Relaxed surfaces of Hf5Pt2In4 (Pnma)

Miller indices refer to the conventional cell with roughly a = 17.2 Å, b = 7.0 Å, c = 7.5 Å. A slab's termination, or an adsorbate's site, needn't be the most stable one. Unless it was free, the lattice is the bulk crystal's, which may come from another functional.

A (001) slab (40 Hf, 32 In and 16 Pt atoms), relaxed in r2SCAN with the first 39 atoms held:
88
Lattice="6.9513 0 0 0 17.227 0 0 0 30.0985" pbc="T T F"
Hf 5.213 8.719 11.737
Pt 0.274 3.338 12.091
Pt 3.202 3.338 12.091
In 0.053 11.168 12.184
In 3.423 11.168 12.184
Hf 5.213 1.487 12.701
Hf 1.738 1.185 12.791
In 3.592 16.07 13.226
In 6.835 16.07 13.226
Hf 1.738 13.544 13.32
Hf 5.213 4.628 13.507
Hf 5.213 13.242 13.68
Hf 1.738 4.931 13.867
In 3.592 7.457 13.961
In 6.835 7.457 13.961
Hf 1.738 9.799 14.395
Hf 5.213 10.101 14.486
In 0.053 2.554 15.003
In 3.423 2.554 15.003
Pt 0.274 11.951 15.096
Pt 3.202 11.951 15.096
Hf 5.213 0.105 15.45
Hf 1.738 17.122 15.489
Pt 3.749 5.276 15.843
Pt 6.678 5.276 15.843
In 3.528 14.673 15.935
In 6.898 14.673 15.935
Hf 1.738 7.126 16.452
Hf 5.213 7.428 16.543
In 0.116 9.77 16.978
In 3.36 9.77 16.978
Hf 5.213 12.296 17.071
Hf 1.738 3.985 17.258
Hf 1.738 12.599 17.431
Hf 5.213 3.683 17.619
In 0.116 1.157 17.712
In 3.36 1.157 17.712
Hf 5.213 16.042 18.147
Hf 1.738 15.74 18.237
In 3.483 2.546 7.465
In 6.944 2.546 7.465
Hf 1.738 0.031 8.032
Hf 5.213 0.088 7.993
In 3.531 14.685 8.328
In 6.896 14.685 8.328
Pt 3.614 5.245 8.455
Pt 6.813 5.245 8.455
Hf 1.738 7.18 9.018
Hf 5.213 7.365 9.065
In 0.123 9.881 9.231
In 3.352 9.881 9.231
Hf 5.213 12.278 9.738
Hf 1.738 3.876 9.758
Hf 1.738 12.57 9.947
Hf 5.213 3.787 10.066
In 0.069 1.15 10.222
In 3.407 1.15 10.222
Hf 5.213 16.02 10.688
Hf 1.738 15.725 10.78
In 3.487 6.093 11.308
In 6.94 6.093 11.308
Pt 3.727 13.887 11.33
Pt 6.7 13.887 11.33
Hf 1.738 8.547 11.672
In 3.567 6.11 18.694
In 6.86 6.11 18.694
Pt 3.736 13.889 18.825
Pt 6.691 13.889 18.825
Hf 1.738 8.485 19.252
Hf 5.213 8.705 19.256
In 0.036 11.125 19.599
In 3.439 11.125 19.599
Pt 0.241 3.29 19.671
Pt 3.235 3.29 19.671
Hf 5.213 1.433 20.182
Hf 1.738 1.136 20.311
Hf 5.213 4.719 20.801
Hf 1.738 13.495 20.779
Hf 1.738 5.159 20.889
In 3.606 16.048 20.962
In 6.821 16.048 20.962
Hf 5.213 13.31 21.081
In 3.647 7.365 21.721
In 6.78 7.365 21.721
Hf 1.738 9.856 21.858
Hf 5.213 10.106 21.879
Pt 0.195 11.958 22.449
Pt 3.281 11.958 22.449

A (001) slab (40 Hf, 32 In and 16 Pt atoms), relaxed in r2SCAN:
88
Lattice="6.9513 0 0 0 17.227 0 0 0 30.1789" pbc="T T F"
In 3.562 7.464 7.65
In 6.864 7.464 7.65
Hf 5.213 4.875 7.836
Hf 1.738 5.051 8.142
Hf 1.738 9.82 8.475
Hf 5.213 10.02 8.526
In 0.042 2.476 8.747
In 3.434 2.476 8.747
Pt 0.127 11.884 9.164
Pt 3.348 11.884 9.164
Hf 5.213 0.072 9.359
Hf 1.738 0.009 9.467
In 0.023 14.71 9.481
In 3.453 14.71 9.481
Pt 3.728 5.283 9.949
Pt 6.699 5.283 9.949
Hf 1.738 7.173 10.456
Hf 5.213 7.452 10.51
In 0.081 9.753 11.007
In 3.395 9.753 11.007
Hf 5.213 12.482 10.997
Hf 1.738 3.856 11.27
Hf 1.738 12.648 11.277
In 0.058 1.13 11.635
In 3.418 1.13 11.635
Hf 5.213 3.679 11.683
Hf 5.213 15.941 12.036
Hf 1.738 15.701 12.207
In 3.491 6.054 12.781
In 6.936 6.054 12.781
Pt 3.713 13.884 12.812
Pt 6.714 13.884 12.812
Hf 1.738 8.523 13.234
Hf 5.213 8.682 13.271
Pt 0.268 3.319 13.601
Pt 3.207 3.319 13.601
In 0.061 11.157 13.675
In 3.414 11.157 13.675
Hf 1.738 1.159 14.232
Hf 5.213 1.478 14.176
In 3.6 16.067 14.68
In 6.827 16.067 14.68
Hf 1.738 13.528 14.801
Hf 5.213 4.651 15.034
Hf 5.213 13.264 15.145
Hf 1.738 4.915 15.378
In 3.6 7.454 15.499
In 6.827 7.454 15.499
Hf 1.738 9.772 15.947
Hf 5.213 10.092 16.003
In 0.061 2.544 16.504
In 3.414 2.544 16.504
Pt 0.268 11.932 16.578
Pt 3.207 11.932 16.578
Hf 5.213 0.069 16.908
Hf 1.738 17.136 16.945
Pt 3.713 5.27 17.367
Pt 6.714 5.27 17.367
In 3.491 14.668 17.398
In 6.936 14.668 17.398
Hf 1.738 7.088 17.972
Hf 5.213 7.327 18.143
In 0.058 9.744 18.544
In 3.418 9.744 18.544
Hf 5.213 12.292 18.496
Hf 1.738 4.035 18.902
Hf 1.738 12.469 18.909
In 0.081 1.14 19.172
In 3.395 1.14 19.172
Hf 5.213 3.868 19.182
Hf 1.738 15.786 19.723
Hf 5.213 16.065 19.669
Pt 3.728 13.896 20.23
Pt 6.699 13.896 20.23
In 0.023 6.097 20.698
In 3.453 6.097 20.698
Hf 1.738 8.623 20.712
Hf 5.213 8.685 20.82
Pt 0.127 3.27 21.015
Pt 3.348 3.27 21.015
In 0.042 11.089 21.432
In 3.434 11.089 21.432
Hf 1.738 1.206 21.704
Hf 5.213 1.407 21.653
Hf 1.738 13.664 22.037
Hf 5.213 13.489 22.343
In 3.562 16.078 22.529
In 6.864 16.078 22.529

A (100) slab (20 Hf, 16 In and 8 Pt atoms), relaxed in r2SCAN with the first 18 atoms held:
44
Lattice="6.9513 0 0 0 7.5029 0 0 0 31.1755" pbc="T T F"
In 0.053 7.037 12.403
In 3.423 7.037 12.403
Hf 5.213 4.735 13.47
In 0.116 2.243 13.8
In 3.36 2.243 13.8
Hf 1.738 4.825 13.772
Hf 5.213 7.483 14.852
Hf 1.738 0.02 15.062
Hf 5.213 2.678 16.142
In 3.592 5.26 16.114
In 6.835 5.26 16.114
Hf 1.738 2.768 16.444
In 3.528 0.466 17.511
In 6.898 0.466 17.511
Pt 3.749 3.378 18.294
Pt 6.678 3.378 18.294
Hf 1.738 5.353 18.639
Hf 5.213 5.714 18.942
In 3.564 6.084 7.368
In 6.863 6.084 7.368
Hf 5.213 1.049 7.659
Hf 1.738 0.895 7.972
In 0.049 3.358 8.686
In 3.426 3.358 8.686
Pt 3.755 0.398 9.741
Pt 6.672 0.398 9.741
Hf 1.738 5.889 10.002
Hf 5.213 5.521 10.214
Hf 1.738 1.846 10.994
Hf 5.213 2.268 11.199
Pt 0.257 4.156 11.598
Pt 3.218 4.156 11.598
Hf 1.738 1.947 19.671
Hf 5.213 1.624 19.939
Pt 0.272 7.127 20.243
Pt 3.203 7.127 20.243
In 0.033 4.216 21.003
In 3.443 4.216 21.003
Hf 5.213 6.56 22.017
Hf 1.738 6.441 22.377
In 0.028 1.427 22.716
In 3.447 1.427 22.716
Hf 5.213 3.752 23.31
Hf 1.738 3.664 23.451

A (210) slab (40 Hf, 32 In and 16 Pt atoms), relaxed in r2SCAN:
88
Lattice="7.5029 0 0 0 22.1372 0 0 0 25.0277" pbc="T T F"
In 5.971 7.481 7.707
In 5.284 18.55 7.707
Pt 7.079 1.861 7.803
Pt 4.176 12.929 7.803
In 4.144 2.372 8.026
Hf 6.384 4.474 7.965
In 7.111 13.441 8.026
Hf 4.87 15.543 7.965
In 3.21 8.626 8.43
Hf 5.558 10.711 8.383
In 0.542 19.695 8.43
Hf 5.697 21.779 8.383
Hf 3.8 5.573 8.717
Hf 7.454 16.642 8.717
In 1.588 3.654 8.782
In 2.164 14.723 8.782
Hf 1.641 0.455 8.903
Hf 2.111 11.523 8.903
Pt 0.357 9.324 8.955
Pt 3.395 20.392 8.955
Hf 0.972 6.705 9.37
Hf 2.779 17.774 9.37
Hf 6.523 2.269 10.302
Hf 4.731 13.337 10.302
Pt 4.119 10.602 10.597
Pt 7.135 21.67 10.597
In 6.01 5.324 10.73
In 5.244 16.393 10.73
Hf 5.887 8.451 10.771
Hf 5.367 19.52 10.771
In 4.201 0.316 10.973
In 7.053 11.384 10.973
Hf 3.743 3.316 11.114
Hf 0.009 14.384 11.114
Hf 1.814 9.184 11.321
Hf 1.937 20.252 11.321
In 3.28 6.459 11.493
In 0.471 17.528 11.493
In 1.506 1.358 11.859
Hf 1.087 4.36 11.874
In 2.245 12.426 11.859
Hf 2.664 15.429 11.874
Pt 0.377 6.968 12.117
Pt 3.374 18.037 12.117
Pt 4.128 8.775 12.911
Pt 7.126 19.844 12.911
Hf 6.416 0.315 13.154
In 5.997 3.317 13.169
Hf 4.839 11.383 13.154
In 5.257 14.386 13.169
In 7.032 9.284 13.534
In 4.223 20.353 13.534
Hf 5.566 6.56 13.707
Hf 5.688 17.628 13.707
Hf 3.76 1.359 13.914
Hf 7.494 12.428 13.914
In 3.301 4.359 14.055
In 0.45 15.428 14.055
Hf 2.135 7.292 14.256
In 2.258 10.419 14.298
Hf 1.616 18.361 14.256
In 1.493 21.488 14.298
Pt 0.368 5.142 14.431
Pt 3.384 16.21 14.431
Hf 0.98 2.406 14.726
Hf 2.772 13.475 14.726
Hf 4.723 9.038 15.657
Hf 6.531 20.107 15.657
Hf 5.862 4.22 16.125
Pt 4.108 6.42 16.073
Hf 5.392 15.289 16.125
Pt 7.146 17.488 16.073
In 5.915 1.021 16.246
In 5.339 12.089 16.246
Hf 0.049 10.17 16.31
Hf 3.702 21.239 16.31
Hf 1.806 5.033 16.645
In 6.961 7.117 16.597
Hf 1.945 16.101 16.645
In 4.293 18.186 16.597
In 3.359 2.303 17.002
In 0.392 13.371 17.002
Hf 1.118 0.201 17.063
Hf 2.633 11.269 17.063
Pt 0.424 2.814 17.225
Pt 3.327 13.883 17.225
In 2.219 8.262 17.32
In 1.532 19.331 17.32

A (201) slab (40 Hf, 32 In and 16 Pt atoms), relaxed in r2SCAN with the first 32 atoms held:
88
Lattice="6.9513 0 0 0 22.8461 0 0 0 26.0213" pbc="T T F"
In 0.053 21.332 11.212
In 3.423 21.332 11.212
Hf 5.213 8.765 11.523
In 3.528 3.593 11.739
In 6.898 3.593 11.739
Hf 1.738 8.478 11.653
Hf 1.738 1.046 11.973
Hf 5.213 12.118 12.031
Hf 1.738 12.583 12.104
Pt 3.749 14.486 12.323
Pt 6.678 14.486 12.323
In 3.592 17.367 12.31
In 6.835 17.367 12.31
Hf 5.213 1.055 12.443
In 3.592 6.426 12.864
In 6.835 6.426 12.864
Hf 5.213 19.779 13.158
Hf 1.738 19.646 13.325
In 0.116 10.152 13.619
In 3.36 10.152 13.619
Hf 1.738 15.523 14.039
Pt 0.274 2.092 14.16
Pt 3.202 2.092 14.16
In 0.116 22.058 14.173
In 3.36 22.058 14.173
Hf 5.213 3.995 14.379
Hf 1.738 4.46 14.452
Hf 5.213 15.532 14.51
In 0.053 12.985 14.744
In 3.423 12.985 14.744
Hf 5.213 8.101 14.83
Hf 1.738 7.814 14.96
Hf 5.213 14.808 7.6
Hf 1.738 14.793 7.817
In 0.103 5.076 7.963
In 3.373 5.076 7.963
In 0.034 17.191 8.191
In 3.441 17.191 8.191
Pt 0.138 20.038 8.546
Pt 3.338 20.038 8.546
Hf 1.738 10.675 8.648
In 0.105 8.1 8.839
In 3.37 8.1 8.839
Hf 5.213 21.985 8.829
Hf 1.738 22.278 8.925
Hf 5.213 10.54 9.02
Hf 5.213 3.111 9.144
Hf 1.738 2.855 9.233
In 3.539 13.145 9.482
In 6.888 13.145 9.482
Pt 3.698 1.092 10.002
Pt 6.729 1.092 10.002
Hf 5.213 18.987 10.146
Hf 5.213 5.938 10.306
Hf 1.738 18.806 10.257
Hf 1.738 5.776 10.415
Hf 5.213 15.64 10.358
Hf 1.738 15.479 10.698
Pt 0.259 10.572 10.81
Pt 3.216 10.572 10.81
In -0.001 18.077 15.167
In 3.476 18.077 15.167
Pt 3.733 6.018 15.647
Pt 6.694 6.018 15.647
Hf 5.213 1.146 15.821
Hf 5.213 10.8 16.062
Hf 5.213 20.468 16.127
Hf 1.738 1.104 16.173
Hf 1.738 10.658 16.161
Hf 1.738 20.468 16.318
Pt 0.22 15.504 16.473
Pt 3.255 15.504 16.473
In 3.511 3.414 17.174
In 6.916 3.414 17.174
Hf 5.213 13.745 17.249
Hf 1.738 13.496 17.344
Hf 1.738 5.954 17.45
Hf 5.213 17.187 17.5
In 3.54 8.485 17.633
In 6.887 8.485 17.633
Hf 1.738 17.452 17.649
Hf 5.213 5.933 17.801
Pt 3.606 19.384 17.91
Pt 6.821 19.384 17.91
In 3.609 22.316 17.866
In 6.818 22.316 17.866
In 3.577 11.526 18.5
In 6.85 11.526 18.5

A (101) slab (40 Hf, 32 In and 16 Pt atoms), relaxed in r2SCAN with the first 39 atoms held:
88
Lattice="6.9513 0 0 0 18.79 0 0 0 29.4099" pbc="T T F"
In 0.116 18.548 11.921
In 3.36 18.548 11.921
Pt 3.749 4.28 11.99
Pt 6.678 4.28 11.99
Hf 1.738 15.914 12.495
Hf 5.213 16.227 12.457
Pt 3.749 13.974 12.675
Pt 6.678 13.974 12.675
In 3.592 7.032 12.844
In 6.835 7.032 12.844
In 0.053 11.143 12.991
In 3.423 11.143 12.991
In 0.053 2.12 13.846
In 3.423 2.12 13.846
Hf 1.738 4.753 13.939
Hf 5.213 4.62 14.39
Hf 5.213 9.076 14.379
Hf 5.213 18.487 14.415
Hf 1.738 8.899 14.499
Hf 1.738 13.356 14.488
Hf 1.738 18.278 14.463
Hf 5.213 13.222 14.939
In 3.528 15.855 15.031
In 6.898 15.855 15.031
In 3.528 6.832 15.886
In 6.898 6.832 15.886
In 0.116 10.944 16.033
In 3.36 10.944 16.033
Pt 0.274 4.002 16.203
Pt 3.202 4.002 16.203
Hf 1.738 1.749 16.42
Hf 5.213 2.061 16.383
Pt 0.274 13.695 16.888
Pt 3.202 13.695 16.888
In 3.592 18.218 16.957
In 6.835 18.218 16.957
Hf 5.213 8.97 17.367
Hf 1.738 8.73 17.57
Hf 5.213 15.443 17.67
Hf 5.213 5.988 7.644
Hf 1.738 5.93 7.857
In 3.535 3.725 8.779
In 6.892 3.725 8.779
In 0.028 8.107 8.865
In 3.448 8.107 8.865
Pt 0.135 0.98 9.445
Pt 3.34 0.98 9.445
Hf 5.213 17.826 9.541
Hf 1.738 17.591 9.552
In 3.58 15.138 9.872
In 6.847 15.138 9.872
Pt 0.141 10.71 10.07
Pt 3.335 10.71 10.07
Hf 5.213 5.958 10.501
Hf 1.738 5.722 10.775
Hf 5.213 12.57 10.812
Hf 5.213 2.187 10.999
Hf 1.738 12.829 11.004
Hf 1.738 2.559 11.098
Hf 1.738 9.018 11.319
Hf 5.213 9.237 11.268
Hf 5.213 5.061 17.838
Hf 1.738 15.835 17.858
Hf 1.738 5.422 18.116
Hf 5.213 12.258 18.25
Hf 1.738 12.039 18.503
In 0.099 2.787 18.846
In 3.377 2.787 18.846
Pt 3.74 7.231 18.786
Pt 6.687 7.231 18.786
Hf 1.738 0.132 19.279
Hf 5.213 0.475 19.294
Pt 3.736 17.009 19.495
Pt 6.691 17.009 19.495
In 3.618 10.126 20.015
In 6.809 10.126 20.015
In 0.024 14.071 20.092
In 3.452 14.071 20.092
Hf 1.738 7.74 20.526
Hf 5.213 7.634 20.896
In 0.082 5.104 21.012
In 3.394 5.104 21.012
Hf 1.738 16.503 21.187
Hf 1.738 2.491 21.306
Hf 5.213 2.662 21.341
Hf 5.213 16.337 21.525
In 3.533 0.113 22.075
In 6.894 0.113 22.075

A (110) slab (40 Hf, 32 In and 16 Pt atoms), relaxed in r2SCAN:
88
Lattice="7.5029 0 0 0 18.5766 0 0 0 28.1332" pbc="T T F"
Hf 5.884 1.541 7.767
In 5.23 16.979 7.954
Hf 1.482 2.403 8.072
In 6.028 7.592 8.137
In 0.623 18.123 8.208
Pt 3.427 0.537 8.684
Hf 6.568 4.597 8.7
In 3.27 8.919 8.662
Hf 4.772 14.213 9.007
Pt 0.332 9.614 9.115
Hf 3.83 5.944 9.332
In 7.041 12.3 9.461
Hf 7.423 15.442 9.471
Pt 4.101 11.637 9.569
Hf 1.058 7.127 9.654
In 4.199 3.027 9.826
Hf 2.778 16.696 9.804
Pt 7.156 2.115 9.928
In 2.13 13.653 10.144
In 1.521 4.279 10.492
Hf 5.623 9.688 10.593
Hf 5.388 0.131 10.678
Hf 1.966 0.998 11.003
Hf 2.011 10.636 10.956
In 6.029 6.438 11.179
In 5.225 15.695 11.492
In 3.285 7.788 11.718
Pt 0.374 8.519 11.852
Hf 4.714 12.675 11.906
In 0.483 17.024 11.899
Hf 6.407 3.599 12.046
Hf 7.494 13.913 12.437
Pt 3.391 17.673 12.391
Hf 3.738 4.814 12.502
Pt 7.13 1.058 12.641
Hf 2.655 15.132 12.936
Hf 0.996 6.079 13.005
Pt 4.124 10.198 12.977
In 4.212 1.732 13.079
In 7.02 10.997 13.086
In 1.507 3.04 13.521
In 2.239 12.258 13.691
Hf 5.862 8.179 13.789
Hf 5.697 17.677 14.001
Hf 1.805 9.071 14.133
Hf 1.641 18.57 14.344
In 5.264 14.49 14.442
In 5.996 5.132 14.612
In 0.483 15.752 15.047
Hf 6.507 2.093 15.128
In 3.291 6.44 15.054
Hf 4.848 11.617 15.197
Pt 3.379 16.55 15.156
Pt 0.373 7.114 15.492
Hf 3.765 3.358 15.631
Pt 4.112 9.076 15.742
Hf 0.009 12.835 15.696
Hf 1.095 4.573 16.087
In 7.02 9.725 16.234
Hf 2.789 14.074 16.227
Pt 7.129 18.23 16.281
In 4.218 0.384 16.415
In 2.278 11.054 16.641
In 1.474 1.734 16.954
Hf 5.537 7.174 17.131
Hf 5.492 16.112 17.177
Hf 2.115 8.041 17.455
Hf 1.88 17.06 17.541
In 5.982 3.893 17.641
In 5.373 13.096 17.99
Pt 0.347 6.057 18.205
In 3.304 5.145 18.307
Hf 4.725 10.053 18.33
Hf 6.444 1.045 18.479
Pt 3.402 15.112 18.564
Hf 0.08 11.307 18.662
In 0.462 14.449 18.672
Hf 3.673 2.228 18.801
Pt 7.171 17.134 19.018
Hf 2.731 12.536 19.126
Hf 0.935 3.575 19.433
Pt 4.076 7.635 19.449
In 4.232 17.83 19.471
In 6.88 8.625 19.925
In 1.475 0.581 19.996
Hf 6.021 5.769 20.061
In 2.273 9.77 20.179
Hf 1.619 6.631 20.366

A (100) slab (40 Hf, 32 In and 16 Pt atoms), relaxed in r2SCAN:
88
Lattice="6.9513 0 0 0 15.0057 0 0 0 32.4375" pbc="T T F"
Hf 5.213 7.365 7.821
Hf 1.738 7.393 7.96
In 3.533 5.05 8.37
In 6.894 5.05 8.37
In 3.553 12.646 8.615
In 6.874 12.646 8.615
Hf 5.213 10.181 8.824
Hf 5.213 2.594 8.932
Hf 1.738 2.791 9.212
Hf 1.738 10.304 9.17
In 0.073 0.342 9.921
In 3.402 0.342 9.921
In 3.491 7.961 10.223
In 6.936 7.961 10.223
Pt 3.75 3.393 10.954
Pt 6.677 3.393 10.954
Pt 3.745 10.808 10.99
Pt 6.682 10.808 10.99
Hf 1.738 5.384 11.205
Hf 1.738 12.819 11.261
Hf 5.213 13.212 11.432
Hf 5.213 5.694 11.494
Hf 1.738 1.915 12.218
Hf 5.213 1.496 12.377
Hf 1.738 9.443 12.351
Hf 5.213 9.053 12.589
Pt 0.259 14.605 12.811
Pt 3.217 14.605 12.811
Pt 0.257 7.091 12.909
Pt 3.219 7.091 12.909
In 0.059 4.225 13.656
In 3.417 4.225 13.656
In 0.011 11.708 13.658
In 3.465 11.708 13.658
Hf 5.213 14.028 14.664
Hf 5.213 6.504 14.761
In 0.093 1.512 15.014
In 3.383 1.512 15.014
Hf 1.738 13.921 14.968
Hf 1.738 6.414 15.069
In 0.1 8.986 15.121
In 3.375 8.986 15.121
Hf 5.213 3.79 16.136
Hf 5.213 11.288 16.141
Hf 1.738 3.713 16.302
Hf 1.738 11.221 16.297
In 3.576 13.522 17.317
In 6.851 13.522 17.317
Hf 5.213 1.089 17.368
In 3.569 5.991 17.423
In 6.858 5.991 17.423
Hf 5.213 8.588 17.47
Hf 1.738 0.999 17.676
Hf 1.738 8.48 17.774
In 3.535 3.278 18.781
In 6.892 3.278 18.781
In 3.486 10.801 18.78
In 6.941 10.801 18.78
Pt 3.733 0.412 19.529
Pt 6.694 0.412 19.529
Pt 3.735 7.904 19.627
Pt 6.692 7.904 19.627
Hf 1.738 13.456 19.849
Hf 1.738 6.007 20.061
Hf 5.213 13.065 20.087
Hf 5.213 5.587 20.219
Hf 1.738 1.809 20.944
Hf 1.738 9.296 21.005
Hf 5.213 2.119 21.233
Hf 5.213 9.69 21.177
Pt 0.27 11.7 21.448
Pt 3.206 11.7 21.448
Pt 0.274 4.11 21.484
Pt 3.202 4.11 21.484
In 0.015 14.547 22.214
In 3.46 14.547 22.214
In 3.549 7.161 22.517
In 6.878 7.161 22.517
Hf 5.213 4.711 23.225
Hf 5.213 12.205 23.267
Hf 1.738 4.909 23.506
Hf 1.738 12.327 23.614
In 0.077 9.863 23.822
In 3.399 9.863 23.822
In 0.057 2.453 24.068
In 3.418 2.453 24.068
Hf 5.213 0.109 24.477
Hf 1.738 0.138 24.616
